Relaxed structures: Fd-3m LaPt2(100) on F-43m BeTe(100)

1 cell of LaPt2(100) on 2 of BeTe(100), with [01-1] along [001]; the film is strained by +2.3% and +2.3% in the plane and −3.0% along its normal. The learned potential PET-MAD placed the film on the substrate, for up to three pairs of terminations. DFT then relaxed up to 6 Å on each side of the interface, with the rest of the substrate held and the rest of the film rigid, and the same atoms of each slab alone.

The interface (14 Be, 6 La, 12 Pt and 14 Te atoms), relaxed in r2SCAN+rVV10:
46
Lattice="3.9915 3.9915 0 -3.9915 3.9915 0 0 0 43.2" pbc="T T F"
Te -1.991 3.789 7.073
Te 1.998 4.192 7.075
Be -1.915 5.987 7.318
Be 0.003 0.01 8.538
Be 0.004 3.984 8.54
Te 0.015 1.995 9.996
Te -0.015 5.99 9.987
Be -1.996 1.996 11.393
Be 1.996 1.996 11.393
Te -1.996 3.992 12.805
Te 1.996 3.992 12.805
Be 0 0 14.216
Be 0 3.991 14.216
Te 0 1.996 15.627
Te 0 5.987 15.627
Be -1.996 1.996 17.038
Be 1.996 1.996 17.038
Te -1.996 3.992 18.449
Te 1.996 3.992 18.449
Be 0.002 0.009 19.846
Be 0.003 3.987 19.853
Te 0.017 5.998 21.238
Te 0.008 1.992 21.268
Be -1.956 5.932 22.636
Be -2.006 2.013 22.667
Te -1.951 4.004 24.118
Te 2.035 3.953 24.086
Be 0.331 5.056 25.456
La -0.056 1.773 25.916
Pt -1.127 4.659 27.012
Pt 0.907 6.558 26.996
La 1.974 3.667 27.896
Pt -3.208 4.684 28.766
Pt -1.111 2.679 28.878
La -0.104 5.606 29.745
Pt 0.909 2.636 30.718
Pt 2.869 4.638 30.734
La -2.117 3.643 31.678
Pt 0.886 4.625 32.626
Pt -1.129 6.641 32.622
La -0.128 1.645 33.592
Pt -1.112 4.646 34.449
Pt 0.874 6.629 34.45
La 1.865 3.645 35.848
Pt -1.054 2.579 36.193
Pt -3.194 4.713 36.184

The slab of F-43m BeTe(100) alone (14 Be and 14 Te atoms), relaxed in r2SCAN+rVV10:
28
Lattice="3.9915 3.9915 0 -3.9915 3.9915 0 0 0 30.24" pbc="T T F"
Te -1.991 3.789 6.567
Te 1.998 4.192 6.57
Be -1.915 5.987 6.813
Be 0.003 0.01 8.032
Be 0.004 3.984 8.035
Te 0.015 1.995 9.491
Te -0.015 5.99 9.481
Be -1.996 1.996 10.888
Be 1.996 1.996 10.888
Te -1.996 3.992 12.299
Te 1.996 3.992 12.299
Be 0 0 13.71
Be 0 3.991 13.71
Te 0 1.996 15.121
Te 0 5.987 15.121
Be -1.996 1.996 16.533
Be 1.996 1.996 16.533
Te -1.996 3.992 17.944
Te 1.996 3.992 17.944
Be 0 3.986 19.344
Be 0 7.951 19.35
Te 0.002 5.962 20.736
Te 0.001 1.999 20.772
Be -1.939 5.938 22.226
Be 1.942 5.938 22.229
Be 0 3.56 23.123
Te -2.142 3.936 23.674
Te 2.143 3.934 23.674

The strained slab of Fd-3m LaPt2(100) alone (6 La and 12 Pt atoms), relaxed in r2SCAN+rVV10:
18
Lattice="3.9915 3.9915 0 -3.9915 3.9915 0 0 0 24" pbc="T T F"
La -0.499 2.052 6.995
Pt -1.008 4.689 7.916
Pt 0.859 6.56 7.916
La 1.943 3.603 8.879
Pt -3.178 4.737 9.597
Pt -1.144 2.702 9.834
La -0.053 5.605 10.74
Pt 0.925 2.627 11.646
Pt 2.922 4.623 11.644
La -2.09 3.653 12.607
Pt 0.913 4.635 13.555
Pt -1.103 6.651 13.552
La -0.101 1.655 14.521
Pt -1.086 4.655 15.378
Pt 0.901 6.639 15.379
La 1.892 3.655 16.777
Pt -1.027 2.589 17.122
Pt -3.167 4.723 17.114

The interface (14 Be, 6 La, 12 Pt and 14 Te atoms), relaxed in r2SCAN+rVV10:
46
Lattice="3.9915 3.9915 0 -3.9915 3.9915 0 0 0 43.2" pbc="T T F"
Te -1.991 3.789 6.907
Te 1.998 4.192 6.909
Be -1.915 5.987 7.152
Be 0.003 0.01 8.372
Be 0.004 3.984 8.374
Te 0.015 1.995 9.83
Te -0.015 5.99 9.821
Be -1.996 1.996 11.228
Be 1.996 1.996 11.228
Te -1.996 3.992 12.639
Te 1.996 3.992 12.639
Be 0 0 14.05
Be 0 3.991 14.05
Te 0 1.996 15.461
Te 0 5.987 15.461
Be -1.996 1.996 16.872
Be 1.996 1.996 16.872
Te -1.996 3.992 18.284
Te 1.996 3.992 18.284
Be 0.007 0.009 19.683
Be -0.003 3.994 19.686
Te 0.025 2.002 21.102
Te -0.001 5.997 21.084
Be 2.017 2.113 22.522
Be 2.003 5.907 22.455
Te -1.922 3.949 23.857
Te 1.942 4.069 24.001
Pt 0.386 0.909 25.631
Be -1.04 2.711 25.829
La -0.432 5.924 25.984
Pt 0.383 3.183 27.403
Pt 2.301 5.24 27.387
La -2.614 4.165 28.268
Pt 2.424 3.157 29.221
Pt 0.359 5.163 29.226
La -0.626 2.172 30.164
Pt -1.589 5.136 31.123
Pt 0.407 7.131 31.123
La 1.46 4.084 32.084
Pt 0.394 1.153 33.047
Pt -1.619 3.162 33.026
La -0.492 6.025 33.912
Pt 0.359 3.235 34.872
Pt 2.31 5.174 34.873
La -2.616 4.152 35.978
Pt 2.627 2.898 36.326

The strained slab of Fd-3m LaPt2(100) alone (6 La and 12 Pt atoms), relaxed in r2SCAN+rVV10:
18
Lattice="3.9915 3.9915 0 -3.9915 3.9915 0 0 0 24" pbc="T T F"
Pt 0.664 0.958 6.801
La -0.524 6.14 7.165
Pt 0.338 3.223 8.25
Pt 2.393 5.276 8.249
La -2.477 4.103 9.214
Pt 2.428 3.188 10.055
Pt 0.426 5.192 10.106
La -0.533 2.16 11.044
Pt -1.562 5.185 11.995
Pt 0.434 7.181 11.995
La 1.487 4.133 12.956
Pt 0.421 1.203 13.919
Pt -1.593 3.212 13.898
La -0.465 6.074 14.784
Pt 0.386 3.284 15.744
Pt 2.337 5.223 15.745
La -2.589 4.202 16.85
Pt 2.654 2.948 17.198

The interface (14 Be, 6 La, 12 Pt and 14 Te atoms), relaxed in r2SCAN+rVV10:
46
Lattice="3.9915 3.9915 0 -3.9915 3.9915 0 0 0 43.2" pbc="T T F"
Te -1.991 3.789 7.005
Te 1.998 4.192 7.007
Be -1.915 5.987 7.25
Be 0.003 0.01 8.47
Be 0.004 3.984 8.472
Te 0.015 1.995 9.928
Te -0.015 5.99 9.919
Be -1.996 1.996 11.325
Be 1.996 1.996 11.325
Te -1.996 3.992 12.737
Te 1.996 3.992 12.737
Be 0 0 14.148
Be 0 3.991 14.148
Te 0 1.996 15.559
Te 0 5.987 15.559
Be -1.996 1.996 16.97
Be 1.996 1.996 16.97
Te -1.996 3.992 18.381
Te 1.996 3.992 18.381
Be -0.009 3.995 19.782
Be 0.012 7.963 19.785
Te 0.016 1.99 21.167
Te 0 5.974 21.216
Be 1.969 1.998 22.61
Be 2.042 5.869 22.571
Te -1.945 3.924 23.881
Te 2.096 3.98 24.141
Be 0.525 5.181 25.515
Pt 0.339 7.365 25.884
Pt -1.641 5.289 26.187
La -0.604 2.384 26.566
Pt 0.624 5.315 27.793
Pt 2.552 3.324 27.949
La -2.573 4.327 28.784
Pt 0.473 3.395 29.72
Pt 2.498 5.392 29.737
La -0.547 6.344 30.664
Pt 0.493 1.394 31.627
Pt -1.499 3.388 31.634
La 1.488 4.39 32.564
Pt 0.503 7.395 33.547
Pt -1.527 5.372 33.559
La -0.513 2.396 34.435
Pt 2.432 3.456 35.345
Pt 0.549 5.325 35.34
La -2.51 4.39 36.232

The strained slab of Fd-3m LaPt2(100) alone (6 La and 12 Pt atoms), relaxed in r2SCAN+rVV10:
18
Lattice="3.9915 3.9915 0 -3.9915 3.9915 0 0 0 24" pbc="T T F"
Pt -1.554 5.304 6.974
Pt 0.556 7.415 6.975
La -0.504 2.372 7.376
Pt 2.495 3.364 8.702
Pt 0.499 5.361 8.699
La -2.498 4.365 9.546
Pt 0.501 3.372 10.542
Pt 2.488 5.359 10.542
La -0.502 6.359 11.451
Pt 0.499 1.37 12.427
Pt -1.493 3.363 12.434
La 1.494 4.366 13.364
Pt 0.509 7.37 14.346
Pt -1.521 5.347 14.359
La -0.506 2.371 15.235
Pt 2.439 3.431 16.145
Pt 0.555 5.3 16.139
La -2.504 4.366 17.032
